Relaxed structures: Fm-3m Al(100) on Pm-3m HoHg(100)

17 cells of Al(100) on 10 of HoHg(100), with [053] along [013]; the film is strained by −0.2% and −0.2% in the plane and +0.4% along its normal. The learned potential PET-MAD placed the film on the substrate, for up to three pairs of terminations. DFT then relaxed up to 6 Å on each side of the interface, with the rest of the substrate held and the rest of the film rigid, and the same atoms of each slab alone.

The interface (Al102Hg40Ho40), relaxed in r2SCAN+rVV10:
182
Lattice="3.66 10.98 0 -10.98 3.66 0 0 0 40.32" pbc="T T F"
Hg -1.831 1.824 7.418
Hg -9.151 5.484 7.418
Hg -5.491 5.484 7.418
Hg -1.831 5.484 7.418
Hg 1.829 5.484 7.418
Hg -5.491 9.144 7.418
Hg -1.831 9.144 7.418
Hg 1.829 9.144 7.418
Hg -5.491 12.804 7.418
Hg -1.831 12.804 7.418
Ho -7.32 3.655 9.1
Ho -3.66 3.655 9.1
Ho 0 3.655 9.1
Ho -7.32 7.315 9.1
Ho -3.66 7.315 9.1
Ho 0 7.315 9.1
Ho -7.32 10.975 9.1
Ho -3.66 10.975 9.1
Ho 0 10.975 9.1
Ho -7.32 14.635 9.1
Hg -5.486 1.836 10.983
Hg -1.826 1.836 10.983
Hg -9.146 5.496 10.983
Hg -5.486 5.496 10.983
Hg -1.826 5.496 10.983
Hg -9.146 9.156 10.983
Hg -5.486 9.156 10.983
Hg -1.826 9.156 10.983
Hg 1.834 9.156 10.983
Hg -5.486 12.816 10.983
Ho 0 0 12.864
Ho -7.32 3.66 12.864
Ho -3.66 3.66 12.864
Ho 0 3.66 12.864
Ho -7.32 7.32 12.864
Ho -3.66 7.32 12.864
Ho 0 7.32 12.864
Ho -7.32 10.98 12.864
Ho -3.66 10.98 12.864
Ho 0 10.98 12.864
Hg -5.49 1.83 14.694
Hg -1.83 1.83 14.694
Hg -9.15 5.49 14.694
Hg -5.49 5.49 14.694
Hg -1.83 5.49 14.694
Hg 1.83 5.49 14.694
Hg 1.83 9.15 14.694
Hg -5.49 9.15 14.694
Hg -1.83 9.15 14.694
Hg -5.49 12.81 14.694
Ho 0.005 10.972 16.434
Ho 0.022 3.643 16.547
Ho -7.315 3.696 16.533
Ho -3.636 3.692 16.495
Ho -3.694 7.328 16.528
Ho -0.021 7.268 16.513
Ho -7.346 10.959 16.538
Ho -3.709 11.006 16.495
Ho -7.285 14.625 16.512
Ho -7.33 7.323 16.589
Hg -5.459 1.846 18.187
Hg -1.824 1.782 18.241
Hg 1.784 9.126 18.243
Hg -1.861 9.181 18.19
Hg -1.854 5.482 18.424
Hg -5.518 12.826 18.415
Hg -9.119 5.422 18.515
Hg 1.758 5.43 18.527
Hg -5.401 5.518 18.46
Hg -5.546 9.237 18.462
Ho -0.066 10.968 20.052
Ho -3.525 11.095 20.148
Ho -7.106 3.539 20.208
Ho -3.6 3.48 20.177
Ho -0.13 3.455 20.235
Ho -7.237 7.294 20.243
Ho -0.146 7.482 20.176
Ho -3.572 7.57 20.219
Ho 3.452 10.872 20.206
Ho -7.517 11.074 20.232
Al -1.503 12.525 22.246
Al -2.238 1.378 22.29
Al 1.256 9.436 22.308
Al -1.671 9.593 22.257
Al -2.041 4.116 22.727
Al -5.017 4.313 22.691
Al -1.852 6.856 22.715
Al -4.479 9.768 22.65
Al -4.27 12.713 22.665
Al -10.481 4.882 22.777
Al 1.071 6.663 22.757
Al -7.01 12.888 22.763
Al -7.756 4.624 22.876
Al -4.805 7.042 22.857
Al 0.787 3.945 22.979
Al -7.198 10.011 22.95
Al -7.507 7.322 23.142
Al -0.152 10.983 24.464
Al -3.626 2.753 24.614
Al -0.343 8.235 24.634
Al 2.597 10.788 24.644
Al -2.904 11.163 24.592
Al -6.401 2.961 24.712
Al -3.386 5.566 24.744
Al -3.124 8.393 24.704
Al -0.856 2.582 24.768
Al -9.22 3.218 24.768
Al -0.601 5.43 24.797
Al 2.431 8.014 24.764
Al -5.695 11.412 24.768
Al -6.166 5.755 24.878
Al -9.026 6.001 24.911
Al -5.902 8.62 24.887
Al -8.782 8.88 24.921
Al -2.336 1.282 26.726
Al 1.126 9.496 26.728
Al -1.643 9.696 26.713
Al -1.442 12.462 26.712
Al 0.674 3.874 26.81
Al -2.109 4.084 26.773
Al -4.876 4.267 26.777
Al -7.687 4.487 26.804
Al -10.524 4.713 26.791
Al 0.9 6.712 26.795
Al -1.874 6.906 26.77
Al -4.644 7.097 26.8
Al -7.468 7.318 26.809
Al -4.419 9.917 26.779
Al -7.249 10.15 26.806
Al -4.231 12.69 26.767
Al -7.05 12.926 26.775
Al -0.801 2.582 28.765
Al -3.599 2.798 28.765
Al -6.398 3.013 28.765
Al -9.197 3.228 28.765
Al -0.585 5.381 28.765
Al -3.384 5.596 28.765
Al -6.183 5.812 28.765
Al -8.982 6.027 28.765
Al 2.429 7.965 28.765
Al -0.37 8.18 28.765
Al -3.169 8.395 28.765
Al -5.968 8.611 28.765
Al -8.767 8.826 28.765
Al 2.644 10.763 28.765
Al -0.155 10.979 28.765
Al -2.954 11.194 28.765
Al -5.753 11.409 28.765
Al -2.31 1.289 30.782
Al 0.704 3.873 30.782
Al -2.095 4.088 30.782
Al -4.893 4.303 30.782
Al -7.692 4.519 30.782
Al -10.491 4.734 30.782
Al 0.92 6.672 30.782
Al -1.879 6.887 30.782
Al -4.678 7.102 30.782
Al -7.477 7.317 30.782
Al 1.135 9.47 30.782
Al -1.664 9.686 30.782
Al -4.463 9.901 30.782
Al -7.262 10.116 30.782
Al -1.449 12.485 30.782
Al -4.247 12.7 30.782
Al -7.046 12.915 30.782
Al -0.802 2.579 32.815
Al -3.601 2.794 32.815
Al -6.4 3.01 32.815
Al -9.199 3.225 32.815
Al -0.587 5.378 32.815
Al -3.386 5.593 32.815
Al -6.185 5.809 32.815
Al -8.984 6.024 32.815
Al 2.427 7.962 32.815
Al -0.372 8.177 32.815
Al -3.171 8.392 32.815
Al -5.97 8.607 32.815
Al -8.768 8.823 32.815
Al 2.642 10.76 32.815
Al -0.157 10.976 32.815
Al -2.955 11.191 32.815
Al -5.754 11.406 32.815

The strained slab of Fm-3m Al(100) alone (Al102), relaxed in r2SCAN+rVV10:
102
Lattice="3.66 10.98 0 -10.98 3.66 0 0 0 24" pbc="T T F"
Al -2.315 1.289 6.868
Al 0.699 3.873 6.868
Al -2.099 4.088 6.868
Al -4.898 4.303 6.868
Al -7.697 4.519 6.868
Al -10.496 4.734 6.868
Al 0.915 6.672 6.868
Al -1.884 6.887 6.868
Al -4.683 7.102 6.868
Al -7.482 7.318 6.868
Al 1.13 9.471 6.868
Al -1.669 9.686 6.868
Al -4.468 9.901 6.868
Al -7.266 10.116 6.868
Al -1.454 12.485 6.868
Al -4.252 12.7 6.868
Al -7.051 12.915 6.868
Al -0.808 2.581 8.947
Al -3.607 2.796 8.947
Al -6.405 3.012 8.947
Al -9.204 3.227 8.947
Al -0.592 5.38 8.947
Al -3.391 5.595 8.947
Al -6.19 5.811 8.947
Al -8.989 6.026 8.947
Al 2.422 7.964 8.947
Al -0.377 8.179 8.947
Al -3.176 8.394 8.947
Al -5.975 8.609 8.947
Al -8.774 8.825 8.947
Al 2.637 10.762 8.947
Al -0.162 10.978 8.947
Al -2.961 11.193 8.947
Al -5.759 11.408 8.947
Al -2.315 1.29 11.015
Al 0.7 3.873 11.015
Al -2.099 4.088 11.015
Al -4.898 4.304 11.015
Al -7.697 4.519 11.015
Al -10.496 4.734 11.015
Al 0.915 6.672 11.015
Al -1.884 6.887 11.015
Al -4.683 7.102 11.015
Al -7.482 7.318 11.015
Al 1.13 9.471 11.015
Al -1.669 9.686 11.015
Al -4.468 9.901 11.015
Al -7.266 10.117 11.015
Al -1.453 12.485 11.015
Al -4.252 12.7 11.015
Al -7.051 12.915 11.015
Al -0.807 2.581 13.012
Al -3.606 2.797 13.012
Al -6.405 3.012 13.012
Al -9.204 3.227 13.012
Al -0.592 5.38 13.012
Al -3.391 5.596 13.012
Al -6.189 5.811 13.012
Al -8.988 6.026 13.012
Al 2.422 7.964 13.012
Al -0.377 8.179 13.012
Al -3.175 8.395 13.012
Al -5.974 8.61 13.012
Al -8.773 8.825 13.012
Al 2.638 10.763 13.012
Al -0.161 10.978 13.012
Al -2.96 11.193 13.012
Al -5.759 11.409 13.012
Al -2.316 1.288 15.029
Al 0.698 3.872 15.029
Al -2.101 4.087 15.029
Al -4.9 4.303 15.029
Al -7.699 4.518 15.029
Al -10.498 4.733 15.029
Al 0.913 6.671 15.029
Al -1.886 6.886 15.029
Al -4.685 7.101 15.029
Al -7.483 7.317 15.029
Al 1.128 9.47 15.029
Al -1.67 9.685 15.029
Al -4.469 9.9 15.029
Al -7.268 10.116 15.029
Al -1.455 12.484 15.029
Al -4.254 12.699 15.029
Al -7.053 12.914 15.029
Al -0.809 2.578 17.061
Al -3.608 2.794 17.061
Al -6.407 3.009 17.061
Al -9.206 3.224 17.061
Al -0.594 5.377 17.061
Al -3.393 5.593 17.061
Al -6.191 5.808 17.061
Al -8.99 6.023 17.061
Al 2.42 7.961 17.061
Al -0.378 8.176 17.061
Al -3.177 8.391 17.061
Al -5.976 8.607 17.061
Al -8.775 8.822 17.061
Al 2.636 10.76 17.061
Al -0.163 10.975 17.061
Al -2.962 11.19 17.061
Al -5.761 11.405 17.061

The interface (Al102Hg40Ho40), relaxed in r2SCAN+rVV10:
182
Lattice="3.66 10.98 0 -10.98 3.66 0 0 0 38.4" pbc="T T F"
Ho -7.319 3.655 6.646
Ho -3.659 3.655 6.646
Ho 0.001 3.655 6.646
Ho -7.319 7.315 6.646
Ho -3.659 7.315 6.646
Ho 0.001 7.315 6.646
Ho -7.319 10.975 6.646
Ho -3.659 10.975 6.646
Ho 0.001 10.975 6.646
Ho -7.319 14.635 6.646
Hg -5.489 1.833 8.356
Hg -1.829 1.833 8.356
Hg -9.149 5.493 8.356
Hg -5.489 5.493 8.356
Hg -1.829 5.493 8.356
Hg 1.831 5.493 8.356
Hg -5.489 9.153 8.356
Hg -1.829 9.153 8.356
Hg 1.831 9.153 8.356
Hg -5.489 12.813 8.356
Ho -7.319 3.657 10.345
Ho -3.659 3.657 10.345
Ho 0.001 3.657 10.345
Ho -7.319 7.317 10.345
Ho -3.659 7.317 10.345
Ho 0.001 7.317 10.345
Ho -7.319 10.977 10.345
Ho -3.659 10.977 10.345
Ho 0.001 10.977 10.345
Ho -7.319 14.637 10.345
Hg -5.49 1.83 12.196
Hg -1.83 1.83 12.196
Hg -9.15 5.49 12.196
Hg -5.49 5.49 12.196
Hg -1.83 5.49 12.196
Hg 1.83 5.49 12.196
Hg 1.83 9.15 12.196
Hg -5.49 9.15 12.196
Hg -1.83 9.15 12.196
Hg -5.49 12.81 12.196
Ho 0 0 14.026
Ho -7.32 3.66 14.026
Ho -3.66 3.66 14.026
Ho 0 3.66 14.026
Ho -7.32 7.32 14.026
Ho -3.66 7.32 14.026
Ho 0 7.32 14.026
Ho -7.32 10.98 14.026
Ho -3.66 10.98 14.026
Ho 0 10.98 14.026
Hg -1.849 5.468 15.736
Hg -1.813 9.159 15.721
Hg -1.836 1.808 15.783
Hg -5.49 1.871 15.784
Hg -9.142 5.473 15.816
Hg -5.522 5.482 15.784
Hg 1.876 9.141 15.788
Hg -9.117 9.152 15.783
Hg -5.534 9.162 15.772
Hg -5.499 12.825 15.81
Ho -0.071 3.676 17.636
Ho -3.624 7.317 17.603
Ho -0.038 7.321 17.622
Ho -3.621 10.935 17.607
Ho 0.005 10.949 17.678
Ho -7.298 3.708 17.816
Ho -3.689 3.682 17.762
Ho -7.309 7.368 17.768
Ho -7.323 10.95 17.845
Ho -7.304 14.579 17.802
Hg -1.839 1.829 19.36
Hg 1.665 5.472 19.385
Hg -9.236 5.601 19.381
Hg -1.834 5.554 19.446
Hg -5.313 9.128 19.425
Hg -1.837 9.11 19.442
Hg 1.7 9.095 19.435
Hg -5.342 12.706 19.41
Hg -1.838 12.705 19.366
Hg -5.403 5.626 19.455
Al -3.749 1.9 21.53
Al -3.58 4.679 21.543
Al 2.247 7.093 21.548
Al -0.556 7.263 21.518
Al -3.355 7.487 21.504
Al -0.713 4.432 21.634
Al -6.156 7.651 21.587
Al -0.298 10.086 21.561
Al -3.169 10.305 21.573
Al -5.976 10.583 21.6
Al -6.424 4.844 21.742
Al -8.909 7.803 21.65
Al -3.033 13.087 21.687
Al -0.887 1.676 21.778
Al 2.495 9.919 21.779
Al -9.141 5.059 21.901
Al -5.777 13.343 21.874
Al -2.281 3.195 23.62
Al -5.058 3.37 23.617
Al 0.751 5.775 23.585
Al -2.056 5.984 23.564
Al -4.832 6.186 23.596
Al 0.925 8.554 23.602
Al -1.854 8.772 23.555
Al -4.648 8.975 23.571
Al -7.441 9.204 23.597
Al 1.14 11.381 23.645
Al -1.634 11.566 23.588
Al 0.543 2.989 23.707
Al -7.624 6.407 23.698
Al -4.442 11.751 23.663
Al -7.262 11.984 23.685
Al -7.862 3.574 23.757
Al -10.689 3.839 23.778
Al -3.789 1.883 25.645
Al -0.776 4.481 25.635
Al -3.563 4.683 25.625
Al 2.237 7.041 25.643
Al -0.557 7.266 25.604
Al -3.352 7.48 25.596
Al -6.142 7.704 25.637
Al -0.35 10.062 25.623
Al -3.134 10.269 25.619
Al -5.936 10.478 25.648
Al -1.003 1.681 25.676
Al -6.345 4.901 25.663
Al -9.16 5.124 25.692
Al -8.948 7.929 25.658
Al 2.438 9.839 25.667
Al -2.906 13.062 25.663
Al -5.721 13.274 25.686
Al 0.522 2.958 27.646
Al -2.277 3.174 27.646
Al -5.076 3.389 27.646
Al -7.874 3.604 27.646
Al -10.673 3.82 27.646
Al 0.737 5.757 27.646
Al -2.061 5.973 27.646
Al -4.86 6.188 27.646
Al -7.659 6.403 27.646
Al 0.953 8.556 27.646
Al -1.846 8.771 27.646
Al -4.645 8.987 27.646
Al -7.444 9.202 27.646
Al 1.168 11.355 27.646
Al -1.631 11.57 27.646
Al -4.43 11.785 27.646
Al -7.229 12.001 27.646
Al -0.987 1.665 29.663
Al -3.786 1.881 29.663
Al -0.772 4.464 29.663
Al -3.571 4.679 29.663
Al -6.369 4.895 29.663
Al -9.168 5.11 29.663
Al 2.242 7.048 29.663
Al -0.556 7.263 29.663
Al -3.355 7.478 29.663
Al -6.154 7.694 29.663
Al -8.953 7.909 29.663
Al 2.458 9.847 29.663
Al -0.341 10.062 29.663
Al -3.14 10.277 29.663
Al -5.939 10.492 29.663
Al -2.925 13.076 29.663
Al -5.724 13.291 29.663
Al 0.52 2.955 31.696
Al -2.279 3.171 31.696
Al -5.077 3.386 31.696
Al -7.876 3.601 31.696
Al -10.675 3.817 31.696
Al 0.736 5.754 31.696
Al -2.063 5.969 31.696
Al -4.862 6.185 31.696
Al -7.661 6.4 31.696
Al 0.951 8.553 31.696
Al -1.848 8.768 31.696
Al -4.647 8.984 31.696
Al -7.446 9.199 31.696
Al 1.166 11.352 31.696
Al -1.633 11.567 31.696
Al -4.432 11.782 31.696
Al -7.23 11.998 31.696
